Relaxed structures: amorphous SiO2/HfO2 with an oxide layer of 75% Lu and 25% Y

Each slab has the added oxide between SiO2 below and HfO2 above. Learned potentials melted, quenched and relaxed it. DFT then relaxed only its middle, for up to 12 steps.

A slab (Hf24Lu6O108Si24Y2), relaxed in r2SCAN:
164
Lattice="10.5 0 0 0 10.5 0 0 0 29" pbc="T T F"
O 4.651 5.591 5.238
O 7.371 4.934 5.266
O 1.428 1.684 5.513
O 9.384 2.866 5.507
O 2.756 3.813 5.474
O 6.246 7.569 5.452
O 9.777 0.232 5.777
Si 6.162 5.963 5.755
O 4.251 1.66 5.939
Si 10.389 1.69 6.081
O 6.855 2.518 6.117
Si 8.045 3.649 6.094
Si 3.29 5.213 6.056
O 2.093 6.323 6.069
O 6.211 10.37 6.078
Si 2.782 2.344 6.162
O 8.3 8.687 6.226
O 0.492 8.458 6.416
Si 6.706 8.83 6.398
Si 5.757 1.38 6.553
Si 9.676 9.382 6.661
Si 1.117 7.121 7.107
O 6.214 5.723 7.36
O 8.59 4.231 7.534
O 3.717 4.89 7.586
O 10.267 6.33 7.593
O 10.495 1.789 7.713
O 2.528 2.356 7.78
O 6.161 8.542 7.895
O 5.701 1.542 8.165
O 9.468 9.701 8.232
O 0.676 4.146 8.398
Si 9.78 4.975 8.359
Si 5.046 5.304 8.392
O 2.06 7.514 8.378
Si 1.121 2.605 8.554
O 1.609 10.38 8.877
O 4.776 6.67 9.235
Si 5.281 8.234 9.217
O 5.249 3.932 9.273
O 4.079 9.352 9.261
Si 5.148 2.297 9.445
Si 0.077 9.975 9.404
O 3.753 1.452 9.622
Si 3.036 10.495 9.71
O 9.197 5.306 9.856
Si 1.612 7.451 9.976
O 1.406 2.413 10.136
O 0.376 8.514 10.126
O 6.185 8.372 10.536
O 9.861 0.253 10.586
O 0.996 6.075 10.555
O 5.925 1.933 10.801
O 2.781 7.853 11.009
Si 9.986 5.883 11.181
O 2.48 0.194 11.255
Si 2.238 1.818 11.419
O 9.392 7.198 11.922
O 3.593 2.52 12.002
Si 6.299 8.016 12.123
Lu 9.35 9.346 12.055
Si 5.231 2.27 12.238
O 10.025 4.895 12.479
O 6.747 6.493 12.503
O 1.147 2.142 12.598
Si 3.15 7.549 12.586
O 7.377 9.056 12.698
O 5.813 3.625 12.787
O 4.756 7.959 12.759
O 3.052 5.95 12.887
O 5.537 0.992 13.187
Lu 5.118 5.378 13.473
O 2.296 8.458 13.598
O 9.985 0.197 13.733
Si 0.674 1.311 13.926
Lu 1.058 4.521 13.864
Lu 8.412 6.077 13.901
O 1.955 0.651 14.585
Si 5.733 0.74 14.777
O 0.22 2.613 14.805
O 6.694 5.31 15.048
O 1.619 6.005 15.228
O 8.918 7.707 15.163
O 4.129 4.523 15.295
O 9.753 4.938 15.292
Hf 2.61 9.457 15.343
O 4.503 10.28 15.253
O 6.989 10.302 15.295
O 5.913 2.177 15.484
Lu 9.062 9.79 15.563
O 3.945 7.795 15.969
O 0.621 9.024 16.199
Hf 5.887 3.954 16.337
Hf 3.252 6.012 16.385
Hf 9.754 3.227 16.523
Lu 10.459 6.751 16.5
Y 5.83 8.83 16.573
O 9.7 1.192 17.008
O 7.909 3.827 17.296
O 2.537 10.316 17.26
O 0.662 3.929 17.618
O 4.847 5.345 17.646
O 1.827 6.359 17.736
O 8.701 9.658 17.774
O 5.09 10.363 17.906
Hf 0.63 10.194 17.979
O 5.165 2.789 18.084
O 8.966 6.421 18.164
Hf 3.555 1.291 18.373
O 1.427 1.491 18.631
O 6.444 8.122 18.627
Hf 8.517 0.979 18.976
O 0.448 8.4 18.981
Hf 8.573 4.714 19.104
O 9.397 2.809 19.219
O 3.532 8.209 19.286
O 3.1 3.105 19.436
Hf 4.781 4.341 19.365
Y 8.572 8.218 19.386
Hf 1.1 3.284 19.51
Hf 1.979 7.162 19.511
Hf 5.145 9.303 19.58
O 9.997 0.131 19.835
O 6.97 0.041 19.936
O 6.753 4.97 19.889
O 3.599 0.259 19.984
O 10.454 5.101 19.984
O 3.25 5.55 19.994
O 1.562 1.638 21.57
O 5.057 1.636 21.564
O 8.566 1.639 21.562
O 1.563 6.886 21.566
O 5.06 6.887 21.566
O 8.564 6.89 21.564
O 1.561 4.364 21.76
O 5.058 4.366 21.755
O 8.56 4.368 21.757
O 1.563 9.613 21.758
O 5.059 9.615 21.762
O 8.563 9.619 21.758
Hf 6.811 0.233 22.049
Hf 6.809 5.484 22.049
Hf 10.31 5.484 22.05
Hf 3.31 0.234 22.055
Hf 10.314 0.235 22.051
Hf 3.309 5.485 22.051
Hf 5.059 2.899 23.145
Hf 8.56 2.898 23.145
Hf 1.561 8.149 23.149
Hf 8.562 8.151 23.146
Hf 1.56 2.9 23.152
Hf 5.06 8.148 23.15
O 3.312 1.611 23.524
O 6.811 1.609 23.515
O 10.311 1.61 23.521
O 3.31 6.859 23.521
O 6.812 6.86 23.518
O 10.311 6.861 23.518
O 6.808 4.049 23.571
O 3.31 4.052 23.577
O 10.308 4.051 23.575
O 3.309 9.301 23.582
O 6.811 9.3 23.575
O 10.311 9.303 23.576

A slab (Hf24Lu6O108Si24Y2), relaxed in r2SCAN:
164
Lattice="10.5 0 0 0 10.5 0 0 0 29" pbc="T T F"
O 0.847 8.879 5.052
O 0.932 1.259 5.267
O 0.265 6.257 5.379
O 2.784 7.264 5.394
Si 1.23 7.497 5.822
Si 0.783 10.255 5.903
O 1.045 3.868 5.972
O 8.918 4.305 6.041
O 5.348 8.243 6.004
O 4.71 5.647 6.132
Si 10.377 4.962 6.285
Si 4.135 7.156 6.251
Si 1.398 2.364 6.396
O 9.794 10.191 6.499
O 8.168 1.87 6.622
O 2.973 2.084 6.698
O 4.761 0.127 6.788
O 6.418 3.913 6.819
O 2.071 10.156 6.921
Si 7.937 3.423 6.996
O 7.31 9.97 7.004
Si 5.804 9.42 7.072
Si 8.584 0.428 7.246
Si 3.33 0.616 7.328
Si 5.347 4.935 7.447
O 1.03 7.616 7.451
O 0.608 2.029 7.777
O 10.328 5.417 7.848
O 3.703 7.353 7.81
O 4.253 4.157 8.357
O 5.888 6.121 8.47
O 8.192 3.64 8.569
Si 0.256 6.779 8.616
O 5.713 8.797 8.576
O 9.165 0.664 8.768
O 3.46 0.611 8.935
Si 4.938 7.411 8.866
O 9.361 7.525 9.052
Si 10.493 1.532 9.183
O 1.278 6.678 9.863
Si 4.167 3.924 9.982
Si 8.859 3.897 10.021
O 1.106 0.784 10.072
O 10.134 2.832 10.099
Si 2.561 0.091 10.247
O 2.611 4.057 10.203
O 9.56 5.284 10.373
O 4.776 2.519 10.468
O 4.776 7.396 10.468
Si 8.679 7.629 10.542
O 2.052 9.047 10.639
O 7.938 9.072 10.562
O 5.156 4.928 10.863
O 6.248 0.546 11.017
O 7.365 6.676 11.041
Si 1.176 7.763 11.118
Lu 1.016 4.719 11.242
O 7.93 3.529 11.332
Si 5.766 6.36 11.303
O 3.54 0.472 11.486
O 10.068 7.873 11.472
Si 4.945 1.363 11.564
Si 7.357 10.074 11.67
O 8.665 0.355 12.279
O 1.802 6.797 12.257
Si 8.469 3.835 12.843
O 10.086 4.018 12.885
O 2.295 4.06 12.89
O 5.258 6.559 12.86
O 6.654 9.353 12.921
O 5.169 1.768 13.119
Lu 3.208 5.877 13.494
Si 9.094 1.011 13.68
O 7.731 4.955 13.693
O 0.122 1.348 13.815
O 8.178 2.437 13.762
Lu 5.352 8.326 14.063
Lu 1.008 3.189 14.221
O 3.381 7.813 14.64
Y 6.281 1.825 14.894
O 8.379 0.258 14.975
O 2.179 5.104 15.259
O 6.984 7.536 15.334
Y 7.579 5.38 15.731
O 5.752 10.225 15.679
O 5.952 3.823 15.876
O 10.312 4.277 15.902
O 0.406 7.053 16.027
Lu 2 8.683 15.99
Si 0.9 5.499 16.084
Hf 7.508 9.274 16.053
O 0.988 10.469 16.065
O 6.458 1.865 17.543
O 3.608 8.751 17.646
O 8.916 9.027 17.564
O 3.884 2.109 17.716
O 1.156 2.163 17.665
O 1.12 5.418 17.733
O 6.396 5.685 17.673
Hf 0.096 0.347 17.751
O 9.152 1.956 17.768
Hf 5.234 3.687 17.794
O 3.916 5.488 17.842
O 9.002 5.533 17.77
O 6.349 8.831 17.759
Lu 5.079 0.221 17.917
O 0.945 8.852 17.97
Hf 10.34 3.633 18.114
Hf 5.103 7.194 18.237
Hf 10.375 7.19 18.229
Hf 7.724 1.885 19.232
Hf 2.541 2.036 19.253
O 6.605 3.708 19.312
Hf 7.672 5.48 19.339
O 1.376 0.304 19.356
Hf 2.561 5.38 19.36
Hf 2.448 8.999 19.378
Hf 7.723 9.047 19.375
O 6.574 0.206 19.513
O 1.315 3.744 19.569
O 1.34 7.086 19.601
O 3.816 0.151 19.728
O 9.105 0.153 19.721
O 9.094 3.741 19.746
O 6.542 7.214 19.68
O 3.877 3.724 19.77
O 3.854 7.244 19.81
O 9.082 7.279 19.76
O 2.714 1.969 21.439
O 7.961 1.967 21.436
O 2.709 5.46 21.442
O 7.958 5.46 21.443
O 2.712 8.959 21.443
O 7.96 8.957 21.441
O 5.238 1.962 21.631
O 10.487 1.963 21.636
O 5.235 5.461 21.639
O 10.484 5.462 21.645
O 5.236 8.96 21.636
O 10.486 8.96 21.639
Hf 4.124 0.212 21.925
Hf 9.374 0.212 21.923
Hf 4.121 3.711 21.924
Hf 9.371 3.711 21.928
Hf 4.121 7.209 21.925
Hf 9.371 7.211 21.931
Hf 1.459 1.962 23.023
Hf 6.708 1.962 23.02
Hf 1.457 5.46 23.028
Hf 6.706 5.46 23.026
Hf 1.457 8.96 23.027
Hf 6.706 8.96 23.024
O 0.311 0.212 23.45
O 2.752 0.213 23.395
O 5.561 0.213 23.449
O 8 0.214 23.39
O 2.749 3.711 23.398
O 5.559 3.71 23.449
O 8 3.71 23.4
O 2.749 7.21 23.396
O 7.999 7.211 23.401
O 0.309 3.71 23.455
O 0.309 7.213 23.459
O 5.558 7.212 23.452
